Relaxed structures: amorphous Ge26Ga8Se66

A learned potential made each cell by melting and quenching, and set its density. DFT then relaxed only the atoms.

A cell of the glass (Ga6Ge21Se53), relaxed in r2SCAN-D3:
80
Lattice="13.4616 0 0 0 13.4616 0 0 0 13.4616" pbc="T T T"
Ga 9.633 10.945 0.119
Se 6.966 2.46 0.241
Se 12.818 6.047 0.174
Ge 6.811 6.831 0.415
Se 9.657 13.255 0.538
Se 9.142 6.899 0.635
Se 11.573 9.765 1.211
Ga 0.151 1.713 1.334
Se 1.07 12.963 1.314
Se 1.809 3.537 1.47
Se 7.807 10.289 1.682
Se 11.939 5.89 2.332
Ga 9.543 8.586 2.25
Se 5.527 6.967 2.405
Se 1.611 8.137 2.367
Ge 8.558 12.462 2.485
Ge 7.075 2.247 2.652
Se 6.413 13.448 2.911
Se 3.828 11.162 3.007
Se 9.261 2.46 3.417
Ge 2.056 12.779 3.403
Se 12.654 2.056 3.541
Ge 1.339 2.982 3.682
Ge 0.313 6.637 3.691
Se 5.482 3.573 3.842
Se 6.706 5.575 3.874
Ge 2.308 9.71 4.055
Se 10.119 12.126 4.15
Se 2.881 1.284 4.521
Se 9.013 8.385 4.529
Se 1.603 5.019 4.943
Se 0.812 11.317 4.901
Ga 9.381 0.733 5.133
Se 12.767 8.178 5.202
Se 10.751 4.804 5.377
Se 3.627 8.246 5.468
Ge 10.662 7.152 5.627
Se 7.496 13.456 6.524
Se 10.947 1.159 6.934
Ge 2.735 7.692 7.546
Ge 10.04 4.882 7.644
Se 7.894 3.872 7.713
Se 13.307 3.876 7.681
Se 9.946 7.279 7.88
Se 10.087 10.954 7.979
Ge 9.316 13.307 7.992
Se 3.526 5.498 8.053
Se 0.422 7.493 8.406
Se 0.185 10.939 8.808
Se 4.982 0.811 8.989
Ga 1.291 5.139 9.029
Se 6.539 7.307 9.105
Se 3.47 9.284 9.193
Se 11.54 3.931 9.257
Se 6.469 10.753 9.296
Se 1.227 1.196 9.559
Ge 7.284 5.139 9.601
Ge 1.24 9.101 10.008
Ge 11.305 10.667 9.982
Se 8.752 0.453 10.226
Ge 6.589 12.965 10.154
Ge 4.47 6.724 10.376
Ge 0.631 12.545 10.562
Ge 3.358 0.649 10.695
Se 11.564 8.275 10.674
Se 5.457 4.17 10.836
Se 1.411 5.031 11.345
Se 8.921 4.957 11.308
Se 2.718 11.94 11.509
Se 11.908 12.514 11.481
Se 9.045 9.803 11.605
Ge 6.736 10.314 11.618
Ga 1.12 2.675 11.74
Se 1.243 9.148 12.371
Se 6.032 12.464 12.434
Se 3.3 2.007 12.581
Se 12.526 1.966 12.682
Ge 6.97 4.603 12.702
Se 5.481 8.535 12.658
Ge 12.479 8.329 12.897

A cell of the glass (Ga6Ge21Se53), relaxed in r2SCAN-D3:
80
Lattice="13.4616 0 0 0 13.4616 0 0 0 13.4616" pbc="T T T"
Se 7.617 1.562 0.059
Se 10.084 4.354 0.129
Se 0.049 4.78 0.241
Ge 1.735 10.62 0.315
Ga 2.419 4.599 0.402
Se 3.507 6.734 0.471
Ge 4.285 12.173 0.575
Se 0.466 8.734 1.008
Se 3.121 2.725 1.691
Se 6.292 11.88 1.763
Se 2.242 12.34 1.818
Se 9.194 9.219 2.466
Se 10.086 12.534 2.8
Se 6.208 0.403 3.007
Se 8.566 5.343 3.293
Se 5.439 7.942 3.265
Ga 7.842 7.6 3.503
Ge 2.952 3.933 3.69
Se 2.062 6.172 3.651
Se 11.221 2.553 3.761
Se 5.277 4.027 3.899
Ge 9.308 10.79 4.205
Ge 10.943 0.36 4.541
Se 0.973 9.148 4.455
Se 3.58 12.044 5.116
Ge 5.8 12.821 5.089
Se 11.93 5.759 5.285
Se 13.211 13.115 5.292
Ge 0.738 5.29 5.393
Se 1.608 3.11 5.496
Ge 5.545 7.454 5.495
Se 7.284 10.97 5.505
Ga 8.058 5.313 5.568
Ga 13.01 10.728 5.678
Ge 11.152 3.573 5.915
Se 5.508 5.005 6.022
Se 10.752 10.01 5.95
Se 7.862 7.722 6.112
Se 9.737 0.229 6.507
Ge 2.048 8.781 6.493
Se 6.314 1.138 6.562
Se 9.114 3.853 7.042
Se 4.369 8.819 7.046
Ga 11.937 0.398 7.387
Se 1.619 6.499 7.467
Se 12.601 2.693 7.56
Ge 3.322 11.821 7.562
Se 1.039 10.525 7.785
Se 2.779 0.632 8.244
Se 11.627 8.185 8.377
Ge 5.119 0.565 8.527
Ge 13.413 6.929 9.265
Se 5.451 11.763 9.345
Se 12.097 12.592 9.393
Se 8.334 9.413 9.615
Se 5.945 2.261 9.956
Se 12.332 5.041 10.025
Se 9.99 2.33 10.231
Se 8.73 5.941 10.205
Se 4.975 7.339 10.205
Ge 10.138 7.961 10.188
Ge 11.881 0.998 10.826
Se 0.634 1.857 10.801
Ge 7.198 7.736 10.833
Se 1.392 7.92 10.797
Se 7.29 12.247 10.93
Se 2.942 4.11 11.296
Ge 0.483 4.11 11.528
Ge 6.305 0.721 11.737
Se 0.326 11.31 11.981
Ge 4.551 5.87 12.051
Ge 13.234 9.016 12.216
Se 10.986 8.332 12.371
Se 4.116 0.586 12.609
Ge 9.671 2.248 12.581
Se 6.16 4.232 12.614
Ga 8.194 5.475 12.74
Se 3.906 10.101 12.949
Se 11.317 0.613 13.096
Se 7.591 7.776 13.162

A cell of the glass (Ga6Ge20Se51), relaxed in r2SCAN-D3:
77
Lattice="13.2902 0 0 0 13.2902 0 0 0 13.2902" pbc="T T T"
Se 11.39 7.13 0.312
Se 0.348 10.251 0.288
Se 8.82 4.586 0.591
Se 1.385 1.096 1.022
Ge 11.654 9.353 1.014
Ga 1.767 8.564 1.273
Ge 9.396 6.695 1.501
Se 3.968 9.595 1.482
Se 7.702 8.362 1.571
Se 3.018 4.714 2.272
Ga 12.904 1.333 2.522
Se 12.096 3.749 2.488
Se 11.148 13.135 2.475
Se 4.5 2.93 2.593
Ge 9.603 3.957 2.728
Ge 2.806 1.33 2.87
Se 4.213 12.724 3.139
Se 10.869 9.534 3.271
Se 1.111 7.607 3.374
Se 8.245 2.257 3.481
Se 9.607 6.09 3.787
Se 0.716 11.446 3.752
Ge 13.049 9.33 4.22
Ga 10.06 0.891 4.283
Se 5.242 7.206 4.258
Ge 2.95 11.143 4.399
Se 1.058 1.628 4.599
Ge 12.753 3.57 4.816
Ge 4.367 9.2 5.181
Se 6.337 10.484 5.63
Se 11.326 2.135 5.929
Se 3.44 4.253 5.858
Se 9.243 12.615 5.894
Se 5.807 1.02 5.979
Se 13.168 5.471 6.031
Ge 4.399 6.313 6.326
Se 13.093 9.225 6.614
Se 2.846 12.012 6.645
Ge 5.169 12.188 6.812
Ge 7.878 0.808 7.056
Se 8.393 3.255 7.097
Se 3.316 8.284 7.108
Ga 1.576 4.38 7.411
Se 9.395 7.36 7.384
Ge 11.205 8.73 7.943
Se 1.156 2.068 8.13
Se 6.07 6.228 8.097
Ge 7.842 8.97 8.49
Ge 6.562 3.987 8.627
Se 9.916 10.616 8.777
Se 4.705 2.585 8.959
Se 5.578 12.088 9.141
Se 10.484 1.037 9.229
Se 2.194 5.858 9.177
Se 7.639 0.003 9.287
Ge 9.729 3.239 9.273
Ge 12.658 2.146 9.631
Se 11.734 4.359 9.824
Se 12.349 8.18 9.971
Se 2.615 12.304 9.965
Se 0.219 12.055 10.206
Ge 3.48 4.188 10.252
Se 7.951 4.066 10.563
Ga 10.438 9.281 10.786
Se 4.493 8.915 10.939
Se 8.355 8.016 11.082
Se 13.036 0.633 11.477
Se 2.101 3.007 11.747
Se 5.003 5.082 11.872
Se 3.306 12.551 12.173
Ge 4.474 10.523 12.61
Se 1.931 6.922 12.772
Se 10.214 10.715 12.816
Ge 4.469 7.374 12.903
Ge 8.037 9.57 12.87
Se 6.688 11.47 12.856
Ga 2.886 4.686 13.222

A cell of the glass (Ga6Ge20Se51), relaxed in r2SCAN-D3:
77
Lattice="13.2902 0 0 0 13.2902 0 0 0 13.2902" pbc="T T T"
Se 4.201 9.982 0.128
Se 5.049 3.593 0.456
Se 7.728 10.6 0.502
Se 10.552 7.778 0.558
Se 2.668 6.46 0.65
Se 1.144 3.138 0.887
Se 8.255 0.996 1.124
Ge 2.038 10.494 1.259
Ge 9.665 9.699 1.52
Se 12.155 3.479 1.689
Ge 4.696 5.679 1.668
Ga 6.028 9.465 1.742
Se 6.624 7.114 1.779
Se 10.918 11.741 1.785
Ge 6.55 2.538 1.951
Se 2.455 12.582 2.272
Ge 9.75 2.59 2.67
Se 1.112 9.063 2.88
Ge 9.05 12.663 2.948
Se 7.745 4.31 3.076
Se 9.136 8.925 3.697
Se 5.297 1.691 3.762
Se 4.017 5.401 3.934
Se 5.581 10.503 3.858
Ge 12.821 4.018 3.962
Ge 7.865 10.826 4.248
Se 0.228 6.258 4.299
Se 1.44 2.673 4.402
Se 9.735 1.031 4.5
Ge 5.797 3.926 4.494
Ge 1.874 11.916 4.518
Se 2.344 9.62 4.789
Se 12.91 12.547 5.038
Se 11.077 3.992 5.556
Ge 0.851 1.046 6.01
Se 2.973 13.273 6.112
Se 11.824 9.677 6.244
Ge 12.278 5.989 6.327
Se 7.012 4.277 6.467
Se 8.507 11.09 6.544
Se 10.648 7.708 6.712
Se 6.268 0.969 6.881
Se 3.37 3.557 6.97
Se 4.776 10.535 7.409
Ge 6.596 12.011 7.61
Se 13.224 2.066 7.928
Ge 5.191 4.564 7.986
Se 4.796 6.884 8.03
Se 0.178 5.883 8.33
Ga 1.491 3.888 8.505
Ge 12.186 10.624 8.453
Se 10.918 12.65 8.721
Ge 7.372 1.784 8.782
Se 1.158 11.256 8.83
Se 9.415 2.871 8.93
Se 8.46 6.635 9.325
Ge 6.315 7.434 9.775
Ga 4.296 10.354 9.778
Se 7.625 12.814 9.827
Ga 12.413 0.725 10.001
Se 5.984 3.383 10.037
Se 11.819 9.037 10.145
Se 2.654 8.485 10.335
Ga 8.336 4.495 10.418
Se 3.78 12.603 10.55
Se 6.45 9.627 10.572
Se 2.245 3.93 10.774
Ga 0.666 9.9 10.77
Se 11.679 2.778 11.101
Se 5.856 12.869 11.507
Se 0.821 0.278 11.592
Se 5.414 6.283 11.67
Ge 0.618 2.618 11.894
Ge 3.753 7.795 12.342
Se 8.882 4.703 12.691
Ge 8.381 7.154 12.724
Se 0.237 10.253 13.088

A cell of the glass (Ga6Ge21Se52), relaxed in r2SCAN-D3:
79
Lattice="13.4012 0 0 0 13.4012 0 0 0 13.4012" pbc="T T T"
Ge 3.563 5.375 0.142
Se 0.365 12.742 0.296
Se 1.72 6.806 0.467
Ge 12.066 4.11 0.878
Se 10.896 2.069 0.969
Se 3.996 0.612 1.059
Se 7.614 0.803 1.487
Se 9.604 6.577 1.511
Se 4.011 4.144 2.065
Se 10.218 11.152 2.127
Ge 5.662 0.29 2.704
Se 12.981 8.388 2.695
Se 5.832 7.765 2.779
Ge 1.435 6.663 2.962
Se 12.59 4.72 3.119
Ge 11.364 6.776 3.098
Se 6.124 11.402 3.307
Ga 5.562 5.438 3.39
Ge 0.179 11.623 3.543
Ge 8.455 11.806 3.626
Se 7.566 4.179 3.742
Se 2.715 9.095 4.148
Se 12.473 0.501 4.29
Se 2.487 12.526 4.319
Se 4.931 1.713 4.496
Se 8.723 0.56 4.592
Ge 4.736 7.933 4.848
Ge 1.333 0.96 5.073
Se 10.149 6.995 5.149
Se 1.908 3.261 5.207
Se 6.603 3.016 5.527
Se 4.351 5.74 5.515
Se 9.15 10.579 5.548
Se 12.766 10.558 5.828
Ga 1.414 9.34 6.158
Se 0.693 6.777 6.413
Se 11.564 3.636 6.451
Se 6.178 8.977 6.455
Ga 12.325 12.869 6.549
Ge 11.701 6.028 6.585
Ge 8.746 12.661 6.611
Ge 0.393 3.153 7.075
Se 0.852 0.767 7.495
Se 7.709 5.455 7.589
Se 3.001 9.791 7.817
Ge 6.233 7.218 8.022
Se 6.832 12.455 7.955
Se 10.551 13.265 8.009
Se 5.037 2.665 8.594
Ge 0.314 6.357 8.808
Se 11.358 6.612 8.838
Se 1.125 4.134 9.089
Se 4.245 6.502 9.057
Ga 6.723 1.039 9.272
Ge 6.806 4.036 9.303
Se 8.586 2.498 9.581
Se 0.603 11.411 9.784
Ge 2.032 9.566 9.93
Se 7.22 8.399 10.021
Se 1.18 7.455 10.696
Se 12.18 0.73 10.834
Ga 4.865 7.941 10.865
Se 8.514 6.756 11.171
Se 5.506 0.394 11.375
Se 3.762 9.949 11.454
Ge 6.725 5.084 11.596
Ge 12.739 11.958 11.687
Se 3.691 3.797 11.763
Se 11.259 10.125 12.035
Se 9.305 13.336 12.023
Se 5.494 6.774 12.912
Ge 7.144 12.963 12.868
Ge 12.742 1.396 13.032
Ga 5.12 2.337 13.094
Se 0.572 3.427 13.076
Se 7.292 10.583 13.112
Se 7.272 3.482 13.235
Se 11.063 5.977 13.182
Ge 9.565 11.299 13.23

A cell of the glass (Ga8Ge21Se54), relaxed in r2SCAN-D3:
83
Lattice="13.6104 0 0 0 13.6104 0 0 0 13.6104" pbc="T T T"
Se 7.391 11.995 0.084
Se 6.114 9.991 0.246
Ga 0.891 6.459 0.306
Se 11.166 11.467 0.973
Se 3.786 5.256 1.204
Se 2.893 7.435 1.171
Se 8.579 1.427 1.268
Se 4.761 2.007 1.401
Ge 6.851 3.076 1.383
Se 1.073 10.251 1.627
Se 12.125 1.554 1.656
Ge 12.059 4.072 1.674
Se 8.8 7.371 1.716
Se 4.445 10.594 1.728
Ga 8.946 11.265 1.67
Ge 12.398 9.614 1.781
Se 0.36 5.166 2.264
Se 2.131 0.287 2.673
Ga 9.989 1.98 3.053
Ga 8.529 5.57 3.322
Ge 13.51 0.938 3.54
Se 6.709 4.124 3.473
Ge 1.244 11.7 3.461
Se 10.614 4.254 3.608
Se 5.98 0.073 3.662
Ga 9.634 8.52 3.725
Se 8.42 10.583 3.832
Se 12.005 8.733 3.9
Ge 5.483 10.15 3.936
Se 5.179 7.774 4.062
Se 12.751 12.439 4.3
Ge 3.785 13.498 4.516
Se 3.117 11.189 4.923
Se 9.957 0.643 5.002
Se 13.561 2.644 5.108
Se 8.838 6.883 5.327
Se 6.626 12.886 5.802
Ge 6.311 7.152 6.123
Se 3.603 1.436 6.31
Ge 11.639 1.686 6.267
Se 6.964 3.276 6.714
Ge 5.895 1.183 6.998
Se 6.156 9.533 7.032
Se 10.884 3.741 7.246
Se 12.467 0.281 7.901
Se 13.385 10.153 8.066
Se 9.429 12.067 8.069
Ge 8.83 3.046 8.171
Se 9.711 8.452 8.184
Ge 7.88 10.038 8.426
Ge 13.546 2.447 8.591
Se 2.621 7.558 8.7
Se 3.25 11.45 8.771
Ge 8.51 0.647 9.098
Se 6.15 0.429 9.232
Ge 1.738 9.673 9.278
Ga 11.82 9.027 9.443
Se 2.212 1.555 9.625
Se 8.436 4.7 9.85
Se 12.153 6.654 9.898
Ge 9.835 6.621 9.971
Ge 9.496 11.627 10.526
Ge 2.542 12.908 10.486
Se 7.348 10.575 10.63
Se 12.428 2.671 10.781
Ge 2.722 7.305 11.079
Se 4.559 3.445 11.213
Se 9.389 0.258 11.264
Se 11.255 10.388 11.345
Se 0.365 12.689 11.405
Ge 0.632 1.459 11.533
Se 5.041 7.191 11.638
Se 1.778 9.436 11.648
Se 1.323 5.544 11.751
Se 8.856 7.483 11.902
Se 4.224 13.117 12.107
Ga 3.852 1.794 12.768
Ge 5.043 5.117 12.78
Se 10.942 4.452 13.298
Se 7.34 4.637 13.322
Se 1.575 2.274 13.475
Se 12.503 8.053 13.541
Ga 10.412 6.754 13.585
